Relaxed crystal structures

Zr3Be5Zn (P-62m), relaxed in r2SCAN:
{"group": "P-62m", "cell": {"a": 6.727, "c": 3.265}, "sites": [["Zr", "3f", 0.6543, 0, 0], ["Be", "3g", 0.3392, 0, 0.5], ["Be", "2d", "1/3", "2/3", 0.5], ["Zn", "1b", 0, 0, 0.5]]}

Zr3Be5Zn (P-62m), relaxed in PBEsol:
{"group": "P-62m", "cell": {"a": 6.686, "c": 3.228}, "sites": [["Zr", "3f", 0.6547, 0, 0], ["Be", "3g", 0.3397, 0, 0.5], ["Be", "2d", "1/3", "2/3", 0.5], ["Zn", "1b", 0, 0, 0.5]]}

Zr2BeN (Cmcm), relaxed in r2SCAN:
{"group": "Cmcm", "cell": {"a": 3.288, "b": 19.615, "c": 3.469}, "sites": [["Zr", "4c", 0, 0.0802, 0.25], ["Zr", "4c", 0, 0.3052, 0.25], ["Be", "4c", 0, 0.4694, 0.25], ["N", "4c", 0, 0.1929, 0.25]]}

Zr3Be5Zn (R32), relaxed in r2SCAN:
{"group": "R32", "cell": {"a": 6.737, "c": 9.775}, "sites": [["Zr", "9e", 0.6729, 0, 0.5], ["Be", "9d", 0.3419, 0, 0], ["Be", "6c", 0, 0, 0.3316], ["Zn", "3a", 0, 0, 0]]}

Zr3Be5Zn (Amm2), relaxed in r2SCAN:
{"group": "Amm2", "cell": {"a": 3.258, "b": 3.877, "c": 20.257}, "sites": [["Zn", "2b", 0.5, 0, 0], ["Be", "2b", 0.5, 0, 0.1156], ["Be", "2b", 0.5, 0, 0.6691], ["Be", "2b", 0.5, 0, 0.7771], ["Be", "2b", 0.5, 0, 0.3323], ["Be", "2b", 0.5, 0, 0.4411], ["Zr", "2a", 0, 0, 0.5624], ["Zr", "2a", 0, 0, 0.2234], ["Zr", "2a", 0, 0, 0.8835]]}

Zr2Be3Zn (P63/mmc), relaxed in r2SCAN:
{"group": "P6_3/mmc", "cell": {"a": 4.964, "c": 7.829}, "sites": [["Zr", "4f", "1/3", "2/3", 0.0703], ["Be", "6h", 0.8222, 0.6444, 0.25], ["Zn", "2a", 0, 0, 0]]}

Zr3Be5Zn (P-6m2), relaxed in r2SCAN:
{"group": "P-6m2", "cell": {"a": 3.89, "c": 9.782}, "sites": [["Zr", "2g", 0, 0, 0.174], ["Zr", "1b", 0, 0, 0.5], ["Zn", "1c", "1/3", "2/3", 0], ["Be", "1e", "2/3", "1/3", 0], ["Be", "2h", "1/3", "2/3", 0.3385], ["Be", "2i", "2/3", "1/3", 0.3371]]}

Zr3Be5Zn (Cm), relaxed in r2SCAN:
{"group": "Cm", "cell": {"a": 9.377, "b": 3.885, "c": 7.488, "beta": 110.13}, "sites": [["Zn", "2a", 0, 0, 0], ["Be", "2a", 0.1215, 0, 0.7787], ["Be", "2a", 0.6728, 0, 0.6711], ["Be", "2a", 0.7743, 0, 0.4429], ["Be", "2a", 0.3288, 0, 0.3318], ["Be", "2a", 0.4404, 0, 0.1186], ["Zr", "2a", 0.7238, 0, 0.0602], ["Zr", "2a", 0.3911, 0, 0.7122], ["Zr", "2a", 0.0544, 0, 0.3982]]}
